Relaxed structures from a DFT study of an N dangling bond (backed by two Si) near the interface of Si4O5N2 on Si(001)

They can include metastable forms and reference structures, such as a clean host or a free molecule. Learned potentials proposed many of the starting structures, and made any amorphous part.

A periodic cell (H5N22O54Si154, charge -1), relaxed in r2SCAN:
235
Lattice="11.5491 0 0 0 11.5491 0 -0.5436 -0.5228 28.8671" pbc="T T T"
O 10.902 7.303 0.145
O 0.396 11.35 0.31
O 3.304 11.325 0.334
Si 10.299 11.415 0.494
Si 2.2 3.56 0.646
Si 9.295 3.845 0.563
O 5.104 6.017 0.61
Si 4.564 7.539 0.649
Si 4.95 11.251 0.617
Si 5.2 3.282 0.804
Si 9.45 7.446 0.968
Si 2.264 7.593 1.009
Si 1.846 11.353 1.125
Si 9.561 1.789 1.807
O 5.541 8.065 1.848
Si 9.549 9.569 1.948
Si 5.459 5.226 2.036
Si 1.791 5.529 2.018
Si 5.484 1.461 2.126
Si 1.837 1.832 2.231
Si 9.379 5.525 2.216
Si 5.533 9.66 2.279
Si 1.814 9.422 2.38
Si 7.581 1.719 3.256
Si 11.351 1.857 3.408
Si 7.388 5.604 3.405
Si 11.399 5.559 3.42
Si 7.616 9.65 3.381
Si 3.643 5.557 3.509
Si 11.331 9.455 3.507
Si 3.699 1.723 3.625
Si 3.688 9.566 3.736
Si 7.494 3.651 4.726
Si 7.495 7.607 4.697
Si 7.579 -0.068 4.811
Si 11.352 7.498 4.807
Si 11.359 11.447 4.779
Si 3.693 3.683 4.915
Si 11.374 3.703 4.854
Si 3.695 7.512 4.872
Si 3.638 11.448 5.048
Si 9.403 7.532 6.132
Si 9.472 -0.107 6.189
Si 1.74 3.68 6.235
Si 5.641 3.671 6.211
Si 9.41 3.7 6.158
Si 1.731 7.534 6.184
Si 5.638 7.555 6.181
Si 5.655 11.425 6.218
Si 1.663 11.434 6.251
Si 5.646 5.626 7.549
Si 9.415 5.629 7.537
Si 1.705 9.475 7.534
Si 5.615 9.481 7.549
Si 9.44 9.478 7.507
Si 1.719 1.779 7.612
Si 5.623 1.766 7.59
Si 9.45 1.793 7.568
Si 1.741 5.628 7.575
Si 3.677 1.753 8.919
Si 7.533 1.76 8.943
Si 3.695 5.633 8.913
Si 7.53 5.63 8.948
Si 11.35 5.632 8.924
Si 3.646 9.496 8.869
Si 7.535 9.49 8.909
Si 11.353 9.485 8.902
Si 11.36 1.779 8.958
Si -0.178 -0.161 10.312
Si 3.658 -0.168 10.283
Si 7.522 -0.159 10.32
Si -0.178 3.697 10.294
Si 3.682 3.678 10.26
Si 7.519 3.683 10.276
Si -0.177 7.587 10.272
Si 3.658 7.597 10.253
Si 7.529 7.583 10.28
Si 9.434 3.646 11.619
Si 1.769 3.66 11.636
Si 5.595 3.687 11.63
Si 9.46 7.608 11.63
Si 5.58 7.662 11.61
Si 1.762 -0.17 11.687
Si 5.563 -0.159 11.664
Si 9.453 -0.154 11.684
Si 1.745 7.561 11.654
Si 9.478 5.615 12.844
Si 5.535 5.698 12.85
Si 5.561 1.76 13.02
Si 1.754 5.589 12.964
Si 1.744 1.757 13.06
Si 9.442 1.762 13.058
Si 1.802 9.463 13.081
Si 5.613 9.525 13.114
Si 9.446 9.495 13.078
Si 7.513 5.778 14.045
Si -0.216 5.439 14.252
Si 3.692 5.676 14.313
Si -0.185 1.709 14.444
Si 7.479 1.726 14.386
Si 3.671 1.814 14.44
Si -0.154 9.421 14.402
Si 3.711 9.46 14.532
Si 7.554 9.626 14.52
Si 7.328 3.862 15.289
Si -0.128 7.364 15.531
Si 7.529 7.55 15.596
Si -0.186 -0.237 15.815
Si 3.731 -0.099 15.822
Si -0.266 3.614 15.839
Si 3.61 3.81 15.751
Si 3.733 7.474 15.881
Si 7.62 -0.012 16.064
Si 9.065 3.861 16.754
Si 5.623 4.446 16.805
Si 9.487 7.085 16.784
Si 1.68 6.882 16.936
Si 1.744 0.169 17.036
H 1.726 1.668 17.041
Si 5.782 6.8 16.959
Si 1.701 4.371 17.074
Si 5.577 -0.04 17.318
N 9.29 5.428 17.413
Si 9.68 -0.042 17.488
O 8.3 2.757 17.776
O 1.362 7.853 18.228
O 5.359 10.106 18.204
O 6.042 3.951 18.348
N 5.646 1.343 18.433
N 9.774 7.633 18.418
O 10.244 1.116 18.537
O 6.288 6.972 18.51
O 9.47 10.228 18.463
Si 6.901 2.595 18.614
O 1.983 3.698 18.551
Si 9.7 6.003 18.956
Si 1.844 -0.06 19.376
Si 9.381 8.931 19.433
O 11.137 5.441 19.454
N 3.561 -0.109 19.613
O 3.412 8.661 19.551
Si 4.427 9.933 19.553
Si 1.804 8.37 19.693
Si 4.54 1.315 19.805
Si 7.137 7.052 19.902
Si 10.865 1.319 20.049
N 1.045 1.479 19.956
Si 1.923 3.032 20.038
N 7.793 8.66 20.016
O 7.408 2.308 20.11
N 8.483 5.916 20.122
N 1.186 9.984 20.065
N 3.484 2.519 20.575
O 1.36 7.093 20.673
O 7.55 -0.31 20.799
Si 0.437 5.697 20.826
O 10.373 9.019 20.766
O 5.408 9.697 20.81
O 10.6 -0.018 20.906
O 10.149 2.495 20.901
H 6.128 6.822 20.934
O 1.322 4.289 20.97
Si 7.013 9.736 21.084
Si 7.055 1.178 21.246
Si -0.104 10.187 21.196
N 5.372 1.155 21.35
Si 9.008 5.651 21.745
N 10.75 5.875 22.028
H 2.911 0.519 22.088
Si 3.887 1.613 22.088
O 8.633 4.155 22.195
Si 9.251 2.681 22.276
O 8.016 1.634 22.455
O 8.108 6.742 22.517
O 7.307 9.275 22.612
O 0.541 10.38 22.678
Si 7.228 7.813 23.342
O 5.633 7.446 23.37
O 10.191 2.454 23.559
O 3.941 2.05 23.652
Si 10.948 6.176 23.726
H 1.24 4.729 23.752
O 10.817 7.774 24.036
Si 1.008 10.897 24.178
N 0.86 5.482 24.312
O 3.225 8.101 24.343
O 2.516 -0.06 24.376
O 9.65 5.559 24.462
O 0.055 0.566 24.63
Si 4.706 7.5 24.699
Si 3.582 1.049 24.927
Si 10.485 1.682 24.944
N 7.855 7.762 24.921
N 7.065 4.944 25.099
N 0.875 9.493 25.137
Si 8.302 5.989 25.302
Si 10.895 8.759 25.327
O 4.915 0.279 25.428
O 4.57 6.046 25.413
O 9.798 9.939 25.419
Si 2.197 8.509 25.547
O 9.208 0.935 25.604
N 5.378 8.63 25.822
O 11.009 2.792 25.981
Si 1.343 5.562 25.969
Si 7.067 8.82 26.028
N 7.275 10.554 26.031
O 3.023 1.961 26.139
Si 5.793 5.15 26.107
O 1.799 7.091 26.23
Si 8.899 11.024 26.234
O 2.458 4.472 26.404
Si 5.941 -0.073 26.654
O 10.857 7.911 26.697
O 2.958 9.39 26.66
N 5.093 3.684 26.794
N 8.846 6.133 26.938
Si 3.417 3.307 27.004
N -0.003 5.265 27.013
Si 4.457 9.109 27.166
O 6.5 1.301 27.309
Si -0.398 3.628 27.347
Si 10.421 6.51 27.4
O 6.233 6.019 27.481
O 7.445 8.371 27.554
O 9.236 11.018 27.831
Si 6.078 2.772 27.896
Si 7.591 6.768 27.922
N 5.099 10.549 27.883
O 0.712 2.836 28.208
O 4.362 7.919 28.242
O 9.889 3.587 28.325
O 7.424 3.445 28.496
H 1.188 7.32 28.529
N 3.188 2.985 28.727

A periodic cell (H5N22O54Si154, net moment 1 μB), relaxed in r2SCAN:
235
Lattice="11.5491 0 0 0 11.5491 0 -0.5436 -0.5228 28.8671" pbc="T T T"
O 10.904 7.301 0.146
O 0.394 11.349 0.321
O 3.304 11.328 0.35
Si 10.295 11.417 0.492
Si 2.2 3.558 0.639
Si 9.296 3.845 0.56
O 5.104 6.016 0.616
Si 4.567 7.54 0.649
Si 4.952 11.258 0.614
Si 5.2 3.28 0.802
Si 9.453 7.445 0.969
Si 2.265 7.592 1.007
Si 1.844 11.354 1.129
Si 9.558 1.791 1.812
O 5.55 8.071 1.842
Si 5.46 5.226 2.041
Si 1.791 5.528 2.024
Si 9.545 9.569 1.953
Si 5.489 1.465 2.137
Si 1.833 1.837 2.241
Si 9.378 5.524 2.219
Si 5.534 9.66 2.289
Si 1.811 9.415 2.387
Si 7.584 1.719 3.264
Si 11.347 1.859 3.411
Si 7.389 5.601 3.408
Si 11.397 5.556 3.42
Si 7.617 9.651 3.39
Si 3.641 5.549 3.51
Si 11.326 9.46 3.509
Si 3.698 1.721 3.627
Si 3.683 9.562 3.739
Si 7.494 3.651 4.733
Si 7.495 7.606 4.701
Si 7.581 -0.068 4.82
Si 11.353 7.497 4.808
Si 11.358 11.446 4.787
Si 3.692 3.68 4.924
Si 11.372 3.705 4.861
Si 3.696 7.506 4.877
Si 3.64 11.442 5.054
Si 9.403 7.532 6.132
Si 9.472 -0.105 6.195
Si 1.738 3.679 6.239
Si 5.642 3.67 6.215
Si 9.41 3.7 6.163
Si 1.731 7.534 6.184
Si 5.64 7.554 6.183
Si 5.657 11.425 6.222
Si 1.663 11.434 6.254
Si 9.416 5.63 7.538
Si 1.709 9.473 7.536
Si 9.442 9.477 7.509
Si 1.72 1.779 7.616
Si 5.623 1.766 7.595
Si 9.451 1.794 7.573
Si 1.741 5.627 7.577
Si 5.643 5.625 7.551
Si 5.615 9.48 7.551
Si 3.677 1.753 8.923
Si 7.533 1.76 8.945
Si 3.695 5.634 8.915
Si 7.531 5.631 8.947
Si 11.35 5.633 8.924
Si 3.648 9.495 8.871
Si 7.536 9.489 8.909
Si 11.354 9.485 8.903
Si 11.36 1.779 8.96
Si -0.175 -0.162 10.312
Si 3.658 -0.168 10.285
Si 7.522 -0.16 10.32
Si -0.176 3.698 10.293
Si 3.681 3.679 10.26
Si 7.518 3.684 10.275
Si -0.175 7.587 10.271
Si 3.658 7.596 10.254
Si 7.529 7.582 10.279
Si 9.435 3.646 11.617
Si 1.768 3.661 11.637
Si 5.595 3.688 11.63
Si 9.461 7.608 11.628
Si 5.581 7.662 11.611
Si 1.762 -0.17 11.688
Si 5.564 -0.159 11.664
Si 9.454 -0.155 11.682
Si 1.746 7.562 11.656
Si 9.479 5.616 12.841
Si 5.533 5.698 12.849
Si 5.561 1.762 13.018
Si 1.753 5.59 12.963
Si 1.745 1.757 13.059
Si 9.443 1.762 13.054
Si 1.803 9.463 13.082
Si 5.614 9.525 13.113
Si 9.447 9.495 13.075
Si 7.513 5.778 14.044
Si -0.216 5.439 14.251
Si 3.69 5.677 14.314
Si -0.185 1.709 14.444
Si 7.48 1.726 14.384
Si 3.671 1.814 14.44
Si -0.154 9.421 14.402
Si 3.711 9.462 14.532
Si 7.555 9.627 14.518
Si 7.327 3.861 15.285
Si -0.127 7.364 15.529
Si 7.529 7.551 15.592
Si 3.609 3.81 15.749
Si -0.185 -0.236 15.813
Si 3.731 -0.098 15.821
Si -0.265 3.614 15.837
Si 3.733 7.476 15.88
Si 7.62 -0.012 16.061
Si 9.064 3.86 16.754
Si 5.623 4.447 16.803
Si 9.486 7.084 16.783
Si 1.68 6.884 16.937
Si 1.744 0.17 17.037
H 1.724 1.669 17.037
Si 5.781 6.802 16.957
Si 1.701 4.371 17.075
Si 5.577 -0.039 17.319
N 9.289 5.428 17.41
Si 9.683 -0.04 17.489
O 8.299 2.756 17.773
O 1.36 7.854 18.227
O 5.359 10.107 18.202
O 6.043 3.952 18.344
N 5.647 1.344 18.431
N 9.773 7.633 18.415
O 10.245 1.118 18.534
O 1.982 3.698 18.55
O 6.287 6.974 18.507
O 9.471 10.228 18.459
Si 6.901 2.596 18.614
Si 9.699 6.004 18.954
Si 1.844 -0.059 19.378
Si 9.382 8.932 19.43
O 11.135 5.441 19.453
O 3.412 8.662 19.549
N 3.561 -0.108 19.612
Si 4.427 9.933 19.552
Si 1.804 8.371 19.692
Si 4.54 1.316 19.804
Si 7.135 7.055 19.899
Si 10.866 1.319 20.047
N 1.045 1.48 19.956
Si 1.923 3.033 20.038
N 7.794 8.662 20.014
O 7.407 2.312 20.11
N 8.481 5.918 20.12
N 1.187 9.986 20.065
N 3.485 2.521 20.575
O 1.359 7.094 20.672
O 7.552 -0.307 20.796
Si 0.438 5.697 20.822
O 10.373 9.018 20.763
O 5.408 9.698 20.809
O 10.599 -0.017 20.906
O 10.149 2.496 20.898
H 6.129 6.826 20.933
O 1.323 4.291 20.97
Si 7.013 9.74 21.078
Si 7.055 1.18 21.244
Si -0.105 10.188 21.193
N 5.372 1.156 21.349
Si 9.007 5.649 21.74
N 10.748 5.875 22.027
H 2.91 0.521 22.089
Si 3.887 1.614 22.086
O 8.633 4.156 22.198
Si 9.251 2.68 22.272
O 8.016 1.634 22.454
O 8.107 6.732 22.526
O 7.309 9.276 22.608
O 0.538 10.377 22.678
Si 7.227 7.816 23.331
O 5.633 7.446 23.369
O 10.189 2.454 23.558
O 3.942 2.05 23.653
H 1.264 4.755 23.737
Si 10.95 6.176 23.721
O 10.81 7.772 24.037
Si 1.006 10.896 24.174
N 0.86 5.482 24.312
O 3.222 8.101 24.345
O 2.514 -0.063 24.376
O 9.653 5.559 24.469
O 0.053 0.562 24.633
Si 4.704 7.508 24.694
Si 3.58 1.046 24.921
Si 10.484 1.68 24.939
N 7.847 7.759 24.918
N 7.064 4.962 25.109
N 0.873 9.492 25.138
Si 8.316 6.015 25.3
Si 10.894 8.758 25.325
O 4.912 0.275 25.429
O 4.577 6.05 25.409
O 9.792 9.933 25.421
Si 2.193 8.509 25.549
O 9.206 0.935 25.603
N 5.376 8.631 25.823
O 11.004 2.789 25.98
Si 1.344 5.562 25.966
Si 7.064 8.823 26.029
N 7.274 10.554 26.032
O 3.027 1.958 26.139
Si 5.78 5.159 26.126
O 1.802 7.09 26.235
Si 8.899 11.025 26.231
O 2.462 4.476 26.407
Si 5.939 -0.074 26.651
O 10.855 7.909 26.697
O 2.954 9.391 26.664
N 5.096 3.687 26.798
N 8.845 6.131 26.94
Si 3.415 3.304 26.998
N -0.002 5.263 27.012
Si 4.453 9.11 27.165
O 6.498 1.3 27.309
Si -0.398 3.626 27.342
Si 10.425 6.507 27.4
O 6.234 6.018 27.493
O 7.445 8.371 27.553
O 9.235 11.02 27.831
Si 6.08 2.768 27.896
Si 7.593 6.772 27.926
N 5.097 10.549 27.885
O 0.713 2.833 28.205
O 4.362 7.919 28.242
O 9.894 3.589 28.331
O 7.426 3.445 28.491
H 1.187 7.322 28.529
N 3.19 2.982 28.728

A periodic cell (H5N22O54Si154, charge -1), relaxed in HSE06:
235
Lattice="11.5491 0 0 0 11.5491 0 -0.5436 -0.5228 28.8671" pbc="T T T"
O 10.904 7.291 0.14
O 0.391 11.35 0.337
O 3.299 11.319 0.354
Si 10.297 11.412 0.517
Si 9.296 3.832 0.567
O 5.107 6.025 0.632
Si 4.943 11.247 0.624
Si 2.2 3.567 0.656
Si 4.566 7.543 0.675
Si 5.185 3.29 0.809
Si 9.455 7.441 0.961
Si 2.267 7.589 1.038
Si 1.843 11.352 1.142
Si 9.565 1.787 1.825
O 5.54 8.069 1.872
Si 1.799 5.525 2.042
Si 9.553 9.561 1.959
Si 5.478 1.464 2.128
Si 5.456 5.227 2.051
Si 1.843 1.835 2.241
Si 9.383 5.521 2.215
Si 5.531 9.664 2.294
Si 1.813 9.422 2.398
Si 7.579 1.718 3.261
Si 11.355 1.859 3.419
Si 7.393 5.599 3.411
Si 11.399 5.557 3.43
Si 7.619 9.648 3.389
Si 3.646 5.559 3.527
Si 11.33 9.452 3.522
Si 3.702 1.724 3.635
Si 3.688 9.568 3.75
Si 7.496 3.647 4.732
Si 7.498 7.605 4.702
Si 7.581 -0.068 4.816
Si 11.353 7.494 4.816
Si 11.361 11.447 4.787
Si 3.697 3.682 4.926
Si 11.376 3.703 4.864
Si 3.697 7.514 4.884
Si 3.64 11.45 5.059
Si 9.403 7.53 6.137
Si 9.474 -0.106 6.193
Si 1.742 3.68 6.242
Si 5.646 3.671 6.219
Si 9.41 3.698 6.164
Si 1.732 7.533 6.191
Si 5.643 7.555 6.187
Si 5.66 11.425 6.223
Si 1.664 11.434 6.257
Si 9.416 5.628 7.541
Si 1.707 9.475 7.537
Si 9.443 9.478 7.508
Si 1.721 1.779 7.616
Si 5.628 1.765 7.595
Si 9.452 1.792 7.572
Si 1.744 5.627 7.58
Si 5.649 5.626 7.553
Si 5.619 9.481 7.553
Si 3.679 1.752 8.92
Si 7.537 1.758 8.946
Si 3.698 5.634 8.916
Si 11.352 5.632 8.926
Si 3.648 9.497 8.869
Si 7.539 9.491 8.91
Si 11.355 9.487 8.903
Si 11.362 1.779 8.961
Si 7.533 5.631 8.95
Si -0.175 -0.161 10.313
Si 3.66 -0.168 10.284
Si 7.525 -0.16 10.322
Si -0.175 3.697 10.293
Si 3.685 3.678 10.258
Si 7.522 3.682 10.275
Si -0.175 7.589 10.271
Si 3.66 7.598 10.252
Si 7.532 7.584 10.28
Si 9.437 3.646 11.616
Si 1.772 3.662 11.632
Si 5.598 3.685 11.626
Si 9.463 7.611 11.628
Si 5.582 7.664 11.607
Si 1.764 -0.169 11.686
Si 5.566 -0.16 11.662
Si 9.457 -0.153 11.684
Si 1.747 7.563 11.652
Si 9.484 5.617 12.837
Si 5.537 5.697 12.839
Si 5.564 1.76 13.015
Si 1.757 5.591 12.959
Si 1.746 1.76 13.055
Si 9.444 1.764 13.054
Si 1.803 9.464 13.079
Si 5.616 9.524 13.111
Si 9.448 9.496 13.076
Si 7.515 5.779 14.03
Si -0.211 5.443 14.245
Si 3.698 5.675 14.302
Si -0.182 1.714 14.438
Si 7.482 1.726 14.379
Si 3.673 1.815 14.432
Si -0.152 9.423 14.4
Si 3.713 9.459 14.526
Si 7.556 9.628 14.516
Si 7.332 3.866 15.276
Si -0.124 7.364 15.528
Si 7.534 7.544 15.581
Si 3.613 3.812 15.738
Si -0.186 -0.23 15.807
Si 3.729 -0.097 15.812
Si -0.264 3.621 15.83
Si 3.743 7.468 15.867
Si 7.618 -0.009 16.058
Si 9.065 3.865 16.746
Si 5.626 4.447 16.788
Si 9.486 7.078 16.775
Si 5.792 6.798 16.949
Si 1.692 6.877 16.921
Si 1.744 0.187 17.023
H 1.725 1.686 17.007
Si 1.705 4.372 17.06
Si 5.569 -0.032 17.311
N 9.294 5.428 17.413
Si 9.68 -0.036 17.481
O 8.291 2.756 17.754
O 1.389 7.843 18.218
O 5.352 10.119 18.197
O 6.039 3.947 18.327
N 5.638 1.35 18.419
N 9.761 7.638 18.403
O 9.468 10.228 18.443
O 10.24 1.113 18.537
O 1.981 3.703 18.538
O 6.304 6.977 18.496
Si 6.896 2.594 18.597
Si 9.697 6.014 18.953
Si 1.844 -0.05 19.362
Si 9.381 8.939 19.419
O 11.133 5.461 19.456
O 3.42 8.672 19.55
Si 4.427 9.946 19.547
N 3.559 -0.098 19.601
Si 1.815 8.373 19.681
Si 4.536 1.325 19.793
N 1.044 1.487 19.941
Si 7.143 7.066 19.893
Si 10.868 1.315 20.045
Si 1.92 3.041 20.025
N 7.797 8.673 20.012
N 1.195 9.989 20.045
O 7.406 2.302 20.088
N 8.486 5.932 20.122
N 3.478 2.523 20.566
O 1.365 7.103 20.665
O 10.385 9.025 20.74
O 7.548 -0.305 20.816
Si 0.438 5.712 20.82
O 5.41 9.711 20.799
O 10.618 -0.023 20.898
O 10.152 2.477 20.912
H 6.127 6.839 20.921
O 1.32 4.301 20.954
Si 7.01 9.74 21.084
Si 7.049 1.187 21.234
Si -0.09 10.184 21.181
N 5.367 1.169 21.331
Si 9.011 5.662 21.744
N 10.753 5.894 22.026
H 2.914 0.515 22.074
Si 3.884 1.614 22.076
O 8.654 4.161 22.18
Si 9.248 2.68 22.278
O 7.998 1.655 22.445
O 8.096 6.738 22.516
O 7.293 9.265 22.606
O 0.554 10.367 22.664
Si 7.215 7.808 23.34
O 5.622 7.444 23.375
O 3.945 2.041 23.641
O 10.166 2.442 23.574
H 1.245 4.751 23.738
Si 10.943 6.185 23.726
O 10.812 7.778 24.047
Si 1.007 10.889 24.166
N 0.848 5.481 24.312
O 2.506 -0.049 24.367
O 9.64 5.57 24.45
O 3.225 8.09 24.353
O 0.039 0.546 24.609
Si 4.706 7.495 24.709
Si 3.583 1.048 24.919
Si 10.48 1.663 24.949
N 7.84 7.762 24.918
N 7.066 4.948 25.103
N 0.879 9.488 25.132
Si 8.298 5.997 25.296
Si 10.899 8.756 25.339
O 4.904 0.266 25.429
O 4.578 6.045 25.423
O 9.795 9.924 25.457
O 9.213 0.917 25.624
Si 2.194 8.496 25.552
N 5.371 8.626 25.833
O 11.022 2.761 25.99
Si 1.335 5.552 25.967
Si 7.059 8.818 26.033
N 7.269 10.551 26.047
O 3.036 1.967 26.129
Si 5.799 5.149 26.115
O 1.794 7.078 26.23
Si 8.895 11.014 26.261
O 2.452 4.466 26.398
Si 5.926 -0.081 26.659
O 10.876 7.9 26.702
O 2.951 9.369 26.671
N 5.094 3.689 26.804
N 8.85 6.142 26.928
Si 3.417 3.31 27.003
N -0.012 5.249 27.006
Si 4.451 9.1 27.179
O 6.47 1.296 27.314
Si -0.406 3.614 27.347
Si 10.424 6.502 27.397
O 6.244 6.01 27.489
O 7.442 8.366 27.553
Si 6.065 2.767 27.906
Si 7.598 6.768 27.916
N 5.086 10.544 27.89
O 9.225 11.014 27.857
O 0.694 2.845 28.237
O 9.867 3.569 28.305
O 4.361 7.925 28.269
O 7.411 3.415 28.526
H 1.193 7.299 28.554
N 3.179 2.994 28.725

A periodic cell (H5N22O54Si154, net moment 1 μB), relaxed in HSE06:
235
Lattice="11.5491 0 0 0 11.5491 0 -0.5436 -0.5228 28.8671" pbc="T T T"
O 10.907 7.275 0.139
O 0.391 11.35 0.326
O 3.298 11.315 0.346
Si 10.299 11.413 0.521
Si 9.306 3.825 0.576
O 5.103 6.022 0.629
Si 4.938 11.245 0.637
Si 2.2 3.561 0.664
Si 4.556 7.541 0.68
Si 5.181 3.289 0.843
Si 9.479 7.442 0.996
Si 2.26 7.59 1.046
Si 1.842 11.351 1.139
Si 9.565 1.782 1.832
O 5.554 8.072 1.851
Si 1.796 5.521 2.044
Si 9.558 9.57 1.971
Si 5.478 1.456 2.142
Si 5.452 5.238 2.062
Si 1.842 1.829 2.244
Si 9.38 5.511 2.227
Si 5.532 9.66 2.3
Si 1.811 9.426 2.402
Si 7.58 1.717 3.27
Si 11.357 1.858 3.425
Si 7.39 5.601 3.42
Si 11.4 5.553 3.438
Si 7.618 9.646 3.396
Si 3.64 5.557 3.533
Si 11.333 9.453 3.533
Si 3.697 1.72 3.644
Si 3.688 9.563 3.753
Si 7.495 3.646 4.739
Si 7.498 7.605 4.71
Si 7.583 -0.07 4.823
Si 11.352 7.492 4.822
Si 11.361 11.447 4.794
Si 3.697 3.68 4.931
Si 11.376 3.7 4.871
Si 3.695 7.513 4.889
Si 3.641 11.445 5.064
Si 9.404 7.529 6.143
Si 9.475 -0.106 6.199
Si 1.743 3.679 6.247
Si 5.645 3.67 6.224
Si 9.41 3.698 6.169
Si 1.731 7.532 6.197
Si 5.641 7.554 6.191
Si 5.66 11.423 6.227
Si 1.665 11.432 6.262
Si 9.417 5.627 7.545
Si 1.706 9.473 7.541
Si 9.443 9.477 7.513
Si 1.721 1.778 7.62
Si 5.628 1.764 7.598
Si 9.452 1.792 7.576
Si 1.744 5.626 7.585
Si 5.649 5.625 7.557
Si 5.618 9.48 7.556
Si 3.68 1.752 8.923
Si 7.536 1.758 8.949
Si 3.698 5.633 8.918
Si 11.352 5.631 8.929
Si 3.648 9.496 8.872
Si 7.539 9.49 8.913
Si 11.355 9.486 8.907
Si 11.362 1.779 8.963
Si 7.533 5.63 8.954
Si -0.175 -0.161 10.314
Si 3.66 -0.168 10.285
Si 7.525 -0.16 10.323
Si -0.175 3.697 10.295
Si 3.686 3.677 10.259
Si 7.522 3.682 10.277
Si -0.175 7.588 10.273
Si 3.66 7.598 10.254
Si 7.532 7.584 10.282
Si 9.438 3.646 11.616
Si 1.773 3.661 11.632
Si 5.599 3.685 11.627
Si 9.464 7.611 11.629
Si 5.583 7.664 11.608
Si 1.764 -0.169 11.687
Si 5.566 -0.16 11.662
Si 9.457 -0.153 11.684
Si 1.747 7.563 11.653
Si 9.484 5.617 12.837
Si 5.537 5.696 12.839
Si 5.565 1.76 13.014
Si 1.757 5.591 12.957
Si 1.748 1.76 13.055
Si 9.445 1.764 13.053
Si 1.804 9.464 13.078
Si 5.617 9.525 13.111
Si 9.449 9.497 13.076
Si 7.516 5.779 14.03
Si -0.211 5.442 14.243
Si 3.697 5.675 14.3
Si -0.181 1.716 14.435
Si 7.482 1.727 14.377
Si 3.675 1.815 14.431
Si -0.151 9.424 14.398
Si 3.713 9.46 14.524
Si 7.556 9.629 14.515
Si 7.331 3.865 15.275
Si -0.122 7.365 15.524
Si 7.532 7.546 15.578
Si 3.612 3.812 15.736
Si -0.183 -0.227 15.802
Si 3.733 -0.096 15.811
Si -0.264 3.621 15.828
Si 3.741 7.469 15.862
Si 7.62 -0.008 16.055
Si 9.065 3.863 16.743
Si 5.624 4.449 16.784
Si 9.486 7.077 16.765
Si 5.787 6.799 16.94
Si 1.693 6.876 16.917
Si 1.746 0.191 17.017
H 1.729 1.691 17.01
Si 1.706 4.372 17.056
Si 5.573 -0.031 17.309
N 9.29 5.429 17.411
Si 9.683 -0.032 17.472
O 8.293 2.758 17.76
O 1.394 7.837 18.221
O 5.356 10.122 18.202
O 6.035 3.952 18.327
N 5.643 1.351 18.424
N 9.764 7.637 18.399
O 9.48 10.233 18.441
O 10.24 1.115 18.536
O 1.98 3.711 18.541
O 6.292 6.979 18.495
Si 6.895 2.602 18.595
Si 9.697 6.016 18.944
Si 1.846 -0.048 19.354
Si 9.392 8.942 19.407
O 11.127 5.456 19.458
Si 4.427 9.95 19.547
N 3.559 -0.096 19.607
O 3.423 8.673 19.561
Si 1.818 8.374 19.678
Si 4.537 1.327 19.79
N 1.047 1.489 19.941
Si 7.143 7.077 19.875
Si 10.871 1.316 20.038
Si 1.921 3.042 20.022
N 7.804 8.68 20
N 1.196 9.99 20.042
O 7.398 2.325 20.096
N 8.486 5.944 20.123
N 3.479 2.525 20.568
O 1.363 7.105 20.669
O 10.383 9.025 20.74
O 7.554 -0.29 20.803
Si 0.444 5.711 20.81
O 5.415 9.715 20.801
O 10.622 -0.017 20.904
O 10.153 2.479 20.908
H 6.145 6.859 20.925
O 1.323 4.303 20.959
Si 7.017 9.757 21.055
Si 7.045 1.198 21.228
Si -0.089 10.185 21.171
N 5.365 1.167 21.335
Si 9.016 5.654 21.727
N 10.753 5.892 22.024
H 2.906 0.517 22.081
Si 3.879 1.613 22.07
O 8.659 4.161 22.197
Si 9.251 2.673 22.269
O 7.993 1.659 22.446
O 8.09 6.694 22.559
O 7.316 9.277 22.586
O 0.552 10.357 22.663
Si 7.218 7.827 23.294
O 5.629 7.454 23.36
O 3.947 2.039 23.642
O 10.16 2.437 23.576
H 1.293 4.796 23.709
Si 10.96 6.186 23.71
O 10.792 7.773 24.047
Si 1.006 10.883 24.156
N 0.853 5.478 24.31
O 2.503 -0.055 24.372
O 3.223 8.072 24.354
O 9.651 5.573 24.462
O 0.034 0.532 24.613
Si 4.713 7.523 24.691
Si 3.582 1.043 24.912
Si 10.478 1.652 24.943
N 7.81 7.76 24.903
N 0.877 9.479 25.128
N 7.083 4.986 25.153
Si 8.376 6.122 25.296
Si 10.901 8.752 25.338
O 4.901 0.256 25.428
O 4.655 6.032 25.369
O 9.777 9.9 25.464
O 9.208 0.907 25.618
Si 2.189 8.49 25.555
N 5.367 8.619 25.838
O 11.008 2.752 25.991
Si 1.342 5.542 25.964
Si 7.046 8.834 26.041
N 7.263 10.552 26.046
O 3.051 1.964 26.131
Si 5.739 5.164 26.225
O 1.806 7.068 26.232
Si 8.894 11.01 26.267
O 2.485 4.476 26.391
Si 5.912 -0.087 26.664
O 10.869 7.875 26.689
O 2.949 9.37 26.662
N 5.107 3.684 26.826
N 8.848 6.128 26.93
Si 3.41 3.295 27.018
N -0.004 5.232 26.998
Si 4.439 9.096 27.191
O 6.453 1.291 27.32
Si -0.398 3.594 27.352
Si 10.446 6.482 27.407
O 6.269 6.008 27.523
O 7.456 8.359 27.542
N 5.086 10.531 27.895
O 9.218 11.007 27.859
Si 6.068 2.744 27.955
Si 7.624 6.782 27.958
O 0.718 2.833 28.222
O 4.353 7.89 28.243
O 9.883 3.58 28.319
O 7.434 3.412 28.495
H 1.198 7.295 28.556
N 3.188 2.991 28.732
